Relaxed structures: I4/mmm NbPd3(112) on Pnma LaFeO3(110)

2 cells of NbPd3(112) on 1 of LaFeO3(110), with [1-10] along [001]; the film is strained by +0.4% and −1.3% in the plane and +0.5% along its normal. The learned potential PET-MAD placed the film on the substrate, for up to three pairs of terminations. DFT then relaxed up to 6 Å on each side of the interface, with the rest of the substrate held and the rest of the film rigid, and the same atoms of each slab alone.

The interface (16 Fe, 16 La, 12 Nb, 48 O and 36 Pd atoms), relaxed in r2SCAN+rVV10:
128
Lattice="5.5332 0 0 0 9.5853 0 0 0 44.8" pbc="T T F"
O 0.411 5.012 6.739
La 2.684 4.854 6.843
O 3.779 2.692 6.887
O 3.648 6.922 6.941
Fe 5.276 6.367 7.794
Fe 2.76 1.721 8.002
O 1.377 0.604 8.403
La 2.789 8.087 8.819
La 5.369 3.13 8.867
O 2.19 3.289 8.928
O 1.572 6.026 8.942
O 5.236 7.93 8.946
O 4.27 5.21 8.97
O 4.043 0.959 9.167
Fe 0.058 0.035 9.918
Fe 2.694 4.833 10.055
O 1.525 8.719 10.848
O 0.394 1.682 10.999
La 0.035 6.523 11.004
O 3.94 3.666 11.117
O 1.192 4.404 11.219
O 3.139 6.413 11.178
La 2.799 1.53 11.294
O 4.295 8.959 11.384
Fe 0 3.223 12.231
Fe 2.767 8.016 12.231
O 1.206 7.066 13.033
La 2.731 4.914 13.226
O 2.353 0.07 13.298
O 4.328 2.062 13.33
O 1.561 2.781 13.393
O 5.12 4.773 13.425
La 5.498 9.514 13.497
O 3.972 7.362 13.69
Fe 2.767 1.62 14.492
Fe 0 6.412 14.492
O 1.561 5.463 15.294
La 0.035 3.31 15.488
O 3.972 0.459 15.592
O 0.413 8.052 15.559
O 1.206 1.177 15.654
O 3.18 3.17 15.686
La 2.802 7.911 15.758
O 4.328 5.759 15.952
Fe 0 0.017 16.753
Fe 2.767 4.809 16.753
O 1.206 3.86 17.555
La 2.731 1.707 17.749
O 2.353 6.449 17.821
O 5.12 1.567 17.948
O 4.328 8.441 17.853
O 1.561 9.16 17.915
La 5.498 6.308 18.019
O 3.972 4.156 18.213
Fe 0.01 3.21 19.036
Fe 2.761 8.011 19.029
O 1.615 2.311 19.764
La 0.011 0.125 20.001
O 0.407 4.893 20.063
O 3.959 6.812 20.071
La 2.784 4.712 20.209
O 1.184 7.582 20.221
O 3.175 9.569 20.216
O 4.391 2.514 20.524
Fe 5.459 6.419 21.241
Fe 2.755 1.647 21.293
O 1.163 0.74 21.981
O 2.286 3.301 22.212
La 2.54 8.35 22.328
O 4.363 5.051 22.457
O 1.595 6.083 22.514
O 4.877 7.794 22.51
La 5.526 2.789 22.65
O 3.845 0.99 22.906
Fe 2.642 4.748 23.337
La 5.369 6.417 24.275
O 0.964 4.155 24.525
Fe 4.234 0.73 24.67
O 1.679 8.213 24.664
O 3.277 4.994 25.126
Nb 1.806 4.022 26.266
Nb 1.787 8.842 26.388
Pd 0.386 1.591 26.57
Pd 3.093 1.663 26.642
Pd 4.603 4.077 26.747
Pd 4.553 8.814 26.675
Pd 3.183 6.458 26.796
Pd 0.463 6.421 26.935
Pd 1.781 0.844 28.934
Nb 4.571 0.819 28.877
Pd 0.434 3.216 28.881
Pd 3.184 3.181 28.947
Pd 3.169 8.019 28.94
Pd 1.843 5.592 29.026
Nb 4.54 5.562 29.012
Pd 0.42 8.045 28.997
Nb 1.799 2.362 31.183
Pd 4.579 2.376 31.195
Pd 0.42 4.761 31.218
Pd 3.187 4.75 31.243
Nb 1.806 7.17 31.21
Pd 4.559 7.173 31.224
Pd 0.414 9.574 31.219
Pd 3.18 9.571 31.196
Pd 0.415 1.53 33.478
Pd 3.185 1.53 33.478
Pd 1.8 3.926 33.477
Nb 4.566 3.926 33.476
Pd 0.415 6.322 33.478
Pd 3.185 6.322 33.478
Pd 1.8 8.718 33.477
Nb 4.566 8.719 33.476
Pd 0.419 3.082 35.733
Pd 3.182 3.084 35.732
Pd 0.419 7.875 35.733
Pd 3.182 7.876 35.732
Nb 1.799 0.704 35.832
Pd 4.565 0.667 35.75
Nb 1.799 5.497 35.832
Pd 4.565 5.459 35.75
Nb 4.567 2.215 37.842
Nb 4.567 7.007 37.842
Pd 0.418 4.673 38.013
Pd 3.182 4.672 38.014
Pd 0.418 9.465 38.013
Pd 3.182 9.464 38.014
Pd 1.799 2.241 38.069
Pd 1.799 7.034 38.069

The strained slab of I4/mmm NbPd3(112) alone (12 Nb and 36 Pd atoms), relaxed in r2SCAN+rVV10:
48
Lattice="5.5332 0 0 0 9.5853 0 0 0 25.6" pbc="T T F"
Pd 0.391 1.616 7.131
Pd 3.191 1.616 7.131
Pd 4.557 4.055 7.059
Pd 0.391 6.409 7.131
Pd 3.191 6.409 7.131
Pd 4.557 8.848 7.059
Nb 1.791 4.039 7.307
Nb 1.791 8.832 7.307
Nb 4.558 0.783 9.289
Nb 4.558 5.575 9.289
Pd 1.791 0.818 9.399
Pd 0.4 3.208 9.419
Pd 3.182 3.208 9.419
Pd 1.791 5.611 9.399
Pd 0.4 8.001 9.419
Pd 3.182 8.001 9.419
Pd 4.558 2.349 11.677
Nb 1.792 2.36 11.698
Pd 0.402 4.756 11.664
Pd 3.18 4.756 11.664
Pd 4.558 7.141 11.677
Nb 1.792 7.153 11.698
Pd 0.402 9.549 11.664
Pd 3.18 9.549 11.664
Pd 0.406 1.495 13.93
Pd 3.176 1.495 13.93
Pd 1.791 3.89 13.929
Nb 4.558 3.891 13.928
Pd 0.406 6.287 13.93
Pd 3.176 6.287 13.93
Pd 1.791 8.683 13.929
Nb 4.558 8.684 13.928
Pd 4.556 0.631 16.203
Pd 0.411 3.047 16.185
Pd 3.173 3.049 16.185
Pd 4.556 5.424 16.203
Pd 0.411 7.84 16.185
Pd 3.173 7.841 16.185
Nb 1.791 0.669 16.285
Nb 1.791 5.462 16.285
Nb 4.558 2.179 18.294
Nb 4.558 6.972 18.294
Pd 1.79 2.206 18.522
Pd 0.41 4.638 18.465
Pd 3.174 4.636 18.466
Pd 1.79 6.999 18.522
Pd 0.41 9.43 18.465
Pd 3.174 9.429 18.466

The interface (16 Fe, 16 La, 12 Nb, 48 O and 36 Pd atoms), relaxed in r2SCAN+rVV10:
128
Lattice="5.5332 0 0 0 9.5853 0 0 0 44.8" pbc="T T F"
O 5.285 5.746 6.69
La 3.23 5.103 6.962
O 3.803 2.833 7.323
O 2.238 7.223 7.355
Fe 0.538 6.742 7.963
Fe 2.805 1.77 8.391
O 1.461 0.587 8.774
O 4.012 5.287 9.143
O 5.323 7.962 9.185
O 1.213 5.622 9.336
La 2.942 8.13 9.323
La 5.392 3.29 9.375
O 4.103 0.93 9.488
O 2.202 3.078 9.568
Fe 0.156 0.099 10.194
Fe 2.648 4.796 10.354
O 1.522 8.723 11.189
La 0.009 6.507 11.336
O 0.378 1.684 11.377
O 3.087 6.439 11.446
O 4.024 3.74 11.456
La 2.825 1.569 11.636
O 1.229 4.407 11.655
O 4.292 8.917 11.706
Fe 0 3.223 12.592
Fe 2.767 8.016 12.592
O 1.206 7.066 13.394
La 2.731 4.914 13.587
O 2.353 0.07 13.659
O 4.328 2.062 13.691
O 1.561 2.781 13.754
O 5.12 4.773 13.786
La 5.498 9.514 13.858
O 3.972 7.362 14.051
Fe 2.767 1.62 14.853
Fe 0 6.412 14.853
O 1.561 5.463 15.655
La 0.035 3.31 15.848
O 0.413 8.052 15.92
O 3.972 0.459 15.953
O 1.206 1.177 16.015
O 3.18 3.17 16.047
La 2.802 7.911 16.119
O 4.328 5.759 16.312
Fe 0 0.017 17.114
Fe 2.767 4.809 17.114
O 1.206 3.86 17.916
La 2.731 1.707 18.11
O 2.353 6.449 18.182
O 4.328 8.441 18.214
O 5.12 1.567 18.308
O 1.561 9.16 18.276
La 5.498 6.308 18.38
O 3.972 4.156 18.574
Fe 0.002 3.192 19.371
Fe 2.767 8.018 19.389
O 1.552 2.274 20.244
La 0.032 0.126 20.444
O 0.387 4.856 20.407
O 3.926 6.817 20.498
O 1.171 7.582 20.505
La 2.794 4.676 20.629
O 3.172 9.556 20.625
O 4.347 2.54 20.855
Fe 5.521 6.42 21.531
Fe 2.806 1.613 21.786
O 1.226 0.691 22.536
O 2.414 3.33 22.691
O 1.549 5.961 22.66
La 2.671 8.198 22.722
O 4.423 5.106 22.812
O 5.08 7.995 22.764
La 0.061 2.983 22.857
O 4.05 0.997 23.189
Fe 2.752 4.891 23.833
Fe 5.372 0.164 24.152
La 5.484 6.498 24.54
O 3.107 6.581 24.678
O 1.137 4.244 24.923
O 1.291 8.67 24.918
Pd 0.091 1.659 26.787
Nb 1.496 4.032 26.755
Pd 4.179 4.064 26.807
Nb 1.528 8.944 26.765
Pd 4.258 8.89 26.816
Pd 2.891 1.648 26.866
Pd 2.829 6.471 26.873
Pd 0.073 6.427 27.162
Nb 4.272 0.818 29.058
Pd 1.48 0.883 29.136
Pd 0.111 3.26 29.092
Pd 2.884 8.037 29.123
Pd 2.881 3.219 29.165
Pd 1.552 5.631 29.188
Nb 4.202 5.578 29.177
Pd 0.129 8.076 29.194
Pd 0.12 0.018 31.416
Pd 2.89 0.015 31.39
Nb 1.498 2.401 31.412
Pd 4.283 2.402 31.404
Pd 0.125 4.8 31.405
Pd 2.889 4.784 31.436
Nb 1.513 7.212 31.421
Pd 4.265 7.192 31.416
Pd 0.118 1.548 33.675
Pd 2.888 1.548 33.675
Pd 1.502 3.943 33.674
Nb 4.269 3.944 33.673
Pd 0.118 6.34 33.675
Pd 2.888 6.34 33.675
Pd 1.502 8.736 33.674
Nb 4.269 8.737 33.673
Pd 4.268 0.685 35.948
Pd 0.122 3.1 35.93
Pd 2.885 3.102 35.929
Pd 4.268 5.477 35.948
Pd 0.122 7.893 35.93
Pd 2.885 7.894 35.929
Nb 1.502 0.722 36.029
Nb 1.502 5.515 36.029
Nb 4.27 2.233 38.039
Nb 4.27 7.025 38.039
Pd 0.121 4.691 38.21
Pd 2.885 4.69 38.211
Pd 0.121 9.483 38.21
Pd 2.885 9.482 38.211
Pd 1.502 2.259 38.267
Pd 1.502 7.052 38.267

The interface (16 Fe, 16 La, 12 Nb, 48 O and 36 Pd atoms), relaxed in r2SCAN+rVV10:
128
Lattice="5.5332 0 0 0 9.5853 0 0 0 44.8" pbc="T T F"
O 0.111 7.269 6.723
La 5.381 9.5 7.088
O 3.012 9.464 7.291
O 4.546 2.182 7.422
Fe 2.95 1.549 8.251
Fe 5.515 6.405 8.253
O 1.145 0.706 8.946
O 2.365 3.113 9.224
O 4.364 5.298 9.167
O 1.512 5.967 9.247
La 2.701 8.11 9.232
La 5.481 3.055 9.33
O 5.136 8.032 9.288
O 3.94 0.872 9.739
Fe 2.755 4.779 10.193
Fe 5.526 0.03 10.454
O 1.535 8.691 11.21
O 4.013 3.743 11.426
La 0 6.427 11.412
O 0.368 1.65 11.49
O 1.257 4.329 11.507
O 3.12 6.393 11.47
La 2.771 1.609 11.656
O 4.332 8.885 11.831
Fe 0 3.223 12.596
Fe 2.767 8.016 12.596
O 1.206 7.066 13.398
La 2.731 4.914 13.591
O 2.353 0.07 13.663
O 4.328 2.062 13.695
O 1.561 2.781 13.758
O 5.12 4.773 13.79
La 5.498 9.514 13.862
O 3.972 7.362 14.055
Fe 2.767 1.62 14.857
Fe 0 6.412 14.857
O 1.561 5.463 15.659
La 0.035 3.31 15.852
O 0.413 8.052 15.924
O 3.972 0.459 15.957
O 1.206 1.177 16.019
O 3.18 3.17 16.051
La 2.802 7.911 16.123
O 4.328 5.759 16.316
Fe 0 0.017 17.118
Fe 2.767 4.809 17.118
O 1.206 3.86 17.92
La 2.731 1.707 18.114
O 2.353 6.449 18.186
O 4.328 8.441 18.218
O 5.12 1.567 18.312
O 1.561 9.16 18.28
La 5.498 6.308 18.384
O 3.972 4.156 18.578
Fe 5.511 3.205 19.347
Fe 2.787 8 19.366
O 1.458 2.194 20.279
O 4.006 6.862 20.443
La 0.056 0.05 20.476
O 0.408 4.836 20.499
O 3.216 9.578 20.48
O 1.29 7.525 20.615
O 4.248 2.668 20.743
La 2.807 4.763 20.668
Fe 2.847 1.58 21.485
Fe 0 6.437 21.782
La 2.741 7.838 22.648
O 5.078 8.127 22.611
O 1.668 0.458 22.689
O 2.45 3.237 22.745
La 0.045 3.401 22.723
O 4.19 5.386 22.68
O 4.426 1.107 22.803
O 1.522 5.799 22.899
Fe 0.055 9.554 23.798
Fe 2.849 5.014 24.171
La 2.887 1.704 24.472
O 0.568 1.988 24.793
O 4.438 3.817 24.95
O 0.99 8.373 24.975
Nb 0.102 3.066 26.36
Pd 3.068 7.841 26.541
Pd 1.552 5.46 26.641
Nb 0.197 7.835 26.598
Pd 4.319 5.481 26.682
Pd 4.387 0.65 26.825
Pd 1.611 0.648 26.929
Pd 2.882 3.089 26.919
Nb 2.953 6.3 28.841
Pd 0.163 1.509 29.034
Nb 2.958 1.508 29.04
Pd 1.533 3.918 29.044
Pd 4.343 3.909 29.03
Pd 0.184 6.251 28.954
Pd 1.562 8.623 29
Pd 4.331 8.669 29.002
Pd 1.554 7.098 31.246
Pd 4.32 7.1 31.235
Nb 0.17 9.496 31.245
Pd 1.557 2.315 31.278
Pd 4.33 2.321 31.291
Nb 0.175 4.728 31.26
Pd 2.945 4.712 31.263
Pd 2.937 9.496 31.272
Pd 1.561 0.765 33.525
Pd 4.324 0.765 33.525
Pd 0.175 3.163 33.524
Nb 2.942 3.162 33.523
Pd 1.561 5.558 33.525
Pd 4.324 5.558 33.525
Pd 0.175 7.955 33.524
Nb 2.942 7.954 33.523
Pd 2.941 1.629 35.798
Pd 1.558 4.004 35.78
Pd 4.329 4.006 35.78
Pd 2.941 6.421 35.798
Pd 1.558 8.797 35.78
Pd 4.329 8.798 35.78
Nb 0.175 1.591 35.879
Nb 0.175 6.384 35.879
Nb 2.943 0.081 37.889
Nb 2.943 4.873 37.889
Pd 0.175 0.054 38.117
Pd 1.558 2.416 38.061
Pd 4.328 2.415 38.06
Pd 0.175 4.847 38.117
Pd 1.558 7.209 38.061
Pd 4.328 7.208 38.06
